Relaxed structures: PoAl2S4

In PoAl2S4, a fraction x of the Al atoms was replaced by Ga. Every composition used one cell of 7 atoms with 2 of these sites, and the atoms and the lattice relaxed.

PoAl2S4 (I4/m), relaxed in PBEsol (VASP):
{"group": "I4/m", "cell": {"a": 7.323, "c": 6.054}, "sites": [["Al", "4d", 0, 0.5, 0.25], ["Po", "2a", 0, 0, 0], ["S", "8h", 0.1632, 0.3345, 0.5]]}

PoAl2S4 (I4/m), relaxed in rVV10+SOC (our DFT code):
{"group": "I4/m", "cell": {"a": 7.577, "c": 6.05}, "sites": [["Al", "4d", 0, 0.5, 0.25], ["Po", "2a", 0, 0, 0], ["S", "8h", 0.1556, 0.6647, 0.5]]}

PoAl2S4 (I4/m), relaxed in TM (VASP):
{"group": "I4/m", "cell": {"a": 7.278, "c": 6.028}, "sites": [["Al", "4d", 0, 0.5, 0.25], ["Po", "2a", 0, 0, 0], ["S", "8h", 0.1601, 0.3302, 0.5]]}

PoAl2S4 (I4/m), relaxed in optB88-vdW (SIESTA):
{"group": "I4/m", "cell": {"a": 7.348, "c": 6.164}, "sites": [["Al", "4d", 0, 0.5, 0.25], ["Po", "2a", 0, 0, 0], ["S", "8h", 0.1577, 0.3259, 0.5]]}

PoAlGaS4 (I-4), relaxed in PBEsol (VASP):
{"group": "I-4", "cell": {"a": 7.321, "c": 6.077}, "sites": [["Al", "2d", 0, 0.5, 0.75], ["Ga", "2c", 0, 0.5, 0.25], ["Po", "2a", 0, 0, 0], ["S", "8g", 0.1637, 0.3332, 0.5018]]}

PoAlGaS4 (I-4), relaxed in rVV10+SOC (our DFT code):
{"group": "I-4", "cell": {"a": 7.556, "c": 6.108}, "sites": [["Al", "2c", 0, 0.5, 0.25], ["Ga", "2d", 0, 0.5, 0.75], ["Po", "2a", 0, 0, 0], ["S", "8g", 0.1564, 0.6678, 0.4958]]}

PoAlGaS4 (I-4), relaxed in TM (VASP):
{"group": "I-4", "cell": {"a": 7.252, "c": 6.058}, "sites": [["Al", "2d", 0, 0.5, 0.75], ["Ga", "2c", 0, 0.5, 0.25], ["Po", "2a", 0, 0, 0], ["S", "8g", 0.1606, 0.327, 0.5028]]}

PoAlGaS4 (I-4), relaxed in optB88-vdW (SIESTA):
{"group": "I-4", "cell": {"a": 7.353, "c": 6.201}, "sites": [["Al", "2d", 0, 0.5, 0.75], ["Ga", "2c", 0, 0.5, 0.25], ["Po", "2a", 0, 0, 0], ["S", "8g", 0.1588, 0.3242, 0.5033]]}

PoGa2S4 (I4/m), relaxed in PBEsol (VASP):
{"group": "I4/m", "cell": {"a": 7.315, "c": 6.116}, "sites": [["Ga", "4d", 0, 0.5, 0.25], ["Po", "2a", 0, 0, 0], ["S", "8h", 0.1639, 0.3322, 0.5]]}

PoGa2S4 (I4/m), relaxed in rVV10+SOC (our DFT code):
{"group": "I4/m", "cell": {"a": 7.525, "c": 6.18}, "sites": [["Ga", "4d", 0, 0.5, 0.25], ["Po", "2a", 0, 0, 0], ["S", "8h", 0.1568, 0.3289, 0.5]]}

PoGa2S4 (I4/m), relaxed in optB88-vdW (SIESTA):
{"group": "I4/m", "cell": {"a": 7.351, "c": 6.253}, "sites": [["Ga", "4d", 0, 0.5, 0.25], ["Po", "2a", 0, 0, 0], ["S", "8h", 0.1595, 0.3224, 0.5]]}
